Relaxed point defects in MgTe (F-43m)

Each is one defect in a periodic cell, named by the atoms that it adds and removes. Nearby atoms may have rearranged, and its site needn't be the most stable one. Unless it was free, the lattice is the bulk crystal's, which may come from another functional.

One interstitial O atom (Mg27OTe27, charge +1, atomic moments summing to 0.6 μB), loosely relaxed in r2SCAN+rVV10:
55
Lattice="9.662 0 -9.662 0 9.662 -9.662 9.662 9.662 0" pbc="T T T"
Mg 16.135 16.108 -19.256
O 11.387 11.198 -18.799
Te 14.362 14.336 -17.861
Te 17.986 17.946 -17.801
Te 10.775 11.026 -16.899
Mg 6.542 9.701 -16.142
Mg 12.964 9.467 -15.773
Te 14.568 17.663 -14.659
Te 17.665 14.535 -14.63
Te 11.308 14.525 -14.46
Te 8.071 11.249 -14.358
Te 14.518 11.3 -14.431
Te 11.275 7.911 -14.276
Mg 19.269 12.949 -12.995
Mg 16.109 16.104 -12.939
Mg 16.13 9.645 -12.837
Mg 6.428 12.917 -12.779
Mg 12.882 12.883 -12.821
Mg 9.705 9.629 -12.742
Te 11.378 17.683 -11.381
Te 8.009 8.027 -11.262
Te 4.815 11.192 -11.34
Te 17.715 11.351 -11.314
Te 14.508 14.526 -11.284
Te 11.21 4.753 -11.245
Te 14.534 8.053 -11.195
Te 11.302 11.283 -11.203
Te 8.087 14.52 -11.212
Mg 3.225 6.431 -9.658
Mg 9.676 6.463 -9.682
Mg 6.432 9.671 -9.669
Mg 16.074 12.89 -9.673
Mg 12.909 9.665 -9.6
Mg 9.681 12.886 -9.604
Te 7.947 4.94 -8.095
Te 8.043 11.256 -8.057
Te 11.262 8.049 -8.047
Te 4.733 8.143 -8.049
Te 14.526 11.295 -8.019
Te 11.307 14.504 -8.023
Mg 12.903 6.38 -6.546
Mg 0.052 6.497 -6.454
Mg 6.381 12.875 -6.521
Mg 3.235 3.223 -6.4
Mg 6.354 6.531 -6.442
Mg 9.659 9.667 -6.439
Mg 9.308 3.583 -6.185
Te 4.874 4.828 -4.801
Te 8.038 8.059 -4.833
Te 11.265 11.271 -4.832
Mg 12.961 9.598 -3.384
Mg 9.635 6.47 -3.206
Mg 3.295 6.317 -3.059
Mg 0.393 0.319 -0.339
Mg 2.992 2.901 -0.098
